Relaxed crystal structures

NiIr (Pnma), relaxed in r2SCAN:
{"group": "Pnma", "cell": {"a": 4.603, "b": 4.201, "c": 10.443}, "sites": [["Ir", "4c", 0.0867, 0.25, 0.0611], ["Ir", "4c", 0.0842, 0.25, 0.3126], ["Ni", "4c", 0.0815, 0.25, 0.5634], ["Ni", "4c", 0.0852, 0.25, 0.8115]]}
